Relaxed surfaces of KPtIn3 (Pnma)

Miller indices refer to the conventional cell with roughly a = 9.0 Å, b = 4.6 Å, c = 12.7 Å. A slab's termination, or an adsorbate's site, needn't be the most stable one. Unless it was free, the lattice is the bulk crystal's, which may come from another functional.

A (101) slab with H added as an adsorbate (1 H, 24 In, 8 K and 8 Pt atoms), relaxed in r2SCAN with the first 20 atoms held:
41
Lattice="9.1591 0 0 0 15.4193 0 0 0 21.688" pbc="T T F"
In 1.145 14.762 6.608
In 5.724 14.762 6.608
In 1.145 7.483 6.664
In 5.724 7.483 6.664
K 1.145 11.15 6.846
K 5.724 11.15 6.846
K 1.145 3.421 6.947
K 5.724 3.421 6.947
Pt 3.435 13.776 7.922
Pt 8.014 13.776 7.922
In 3.435 0.947 8.383
In 8.014 0.947 8.383
In 3.435 5.612 8.576
In 8.014 5.612 8.576
In 3.435 8.708 8.663
In 8.014 8.708 8.663
Pt 1.145 7.091 9.31
Pt 5.724 7.091 9.31
In 1.145 13.961 9.48
In 5.724 13.961 9.48
In 3.395 11.64 9.526
In 8.053 11.64 9.526
Pt 3.476 3.18 9.764
Pt 7.973 3.18 9.764
In 1.145 1.479 10.289
In 5.724 4.622 10.443
In 5.724 1.564 10.453
In 1.145 4.646 10.474
In 1.145 9.373 10.689
In 5.724 9.279 10.757
Pt 5.724 11.877 11.145
Pt 1.145 11.971 11.332
K 3.398 6.834 12.195
K 8.051 6.834 12.195
K 3.429 14.557 12.295
K 8.02 14.557 12.295
In 2.898 2.883 12.436
In 8.551 2.883 12.436
In 3.488 10.901 12.467
In 7.961 10.901 12.467
H 1.145 13.019 12.585

A (101) slab with H added as an adsorbate (1 H, 24 In, 8 K and 8 Pt atoms), relaxed in r2SCAN with the first 20 atoms held:
41
Lattice="9.1591 0 0 0 15.4193 0 0 0 21.688" pbc="T T F"
In 1.145 14.762 6.608
In 5.724 14.762 6.608
In 1.145 7.483 6.664
In 5.724 7.483 6.664
K 1.145 11.15 6.846
K 5.724 11.15 6.846
K 1.145 3.421 6.947
K 5.724 3.421 6.947
Pt 3.435 13.776 7.922
Pt 8.014 13.776 7.922
In 3.435 0.947 8.383
In 8.014 0.947 8.383
In 3.435 5.612 8.576
In 8.014 5.612 8.576
In 3.435 8.708 8.663
In 8.014 8.708 8.663
Pt 1.145 7.091 9.31
Pt 5.724 7.091 9.31
In 1.145 13.961 9.48
In 5.724 13.961 9.48
In 3.43 11.631 9.492
In 8.019 11.631 9.492
Pt 3.388 3.184 9.782
Pt 8.061 3.184 9.782
In 5.724 1.485 10.274
In 1.145 1.553 10.437
In 5.724 4.648 10.521
In 1.145 4.625 10.561
In 1.145 9.195 10.889
In 5.724 9.163 10.924
Pt 1.145 11.847 11.13
Pt 5.724 11.814 11.101
K 3.361 6.682 12.333
K 8.088 6.682 12.333
K 3.444 14.474 12.274
K 8.005 14.474 12.274
In 3.917 2.796 12.436
In 7.532 2.796 12.436
H 1.145 5.104 12.356
In 3.433 10.834 12.384
In 8.016 10.834 12.384

A (101) slab (24 In, 8 K and 8 Pt atoms), relaxed in r2SCAN with the first 20 atoms held:
40
Lattice="9.1591 0 0 0 15.4193 0 0 0 21.688" pbc="T T F"
In 1.145 14.762 6.608
In 5.724 14.762 6.608
In 1.145 7.483 6.664
In 5.724 7.483 6.664
K 1.145 11.15 6.846
K 5.724 11.15 6.846
K 1.145 3.421 6.947
K 5.724 3.421 6.947
Pt 3.435 13.776 7.922
Pt 8.014 13.776 7.922
In 3.435 0.947 8.383
In 8.014 0.947 8.383
In 3.435 5.612 8.576
In 8.014 5.612 8.576
In 3.435 8.708 8.663
In 8.014 8.708 8.663
Pt 1.145 7.091 9.31
Pt 5.724 7.091 9.31
In 1.145 13.961 9.48
In 5.724 13.961 9.48
In 3.435 11.636 9.501
In 8.014 11.636 9.501
Pt 3.471 3.178 9.765
Pt 7.978 3.178 9.765
In 1.145 1.465 10.312
In 5.724 4.61 10.434
In 5.724 1.543 10.471
In 1.145 4.635 10.5
In 1.145 9.208 10.866
In 5.724 9.211 10.884
Pt 1.145 11.843 11.129
Pt 5.724 11.849 11.135
K 3.426 6.739 12.257
K 8.022 6.739 12.257
K 3.424 14.493 12.283
K 8.025 14.493 12.283
In 2.925 2.843 12.442
In 8.524 2.843 12.442
In 3.433 10.853 12.399
In 8.016 10.853 12.399
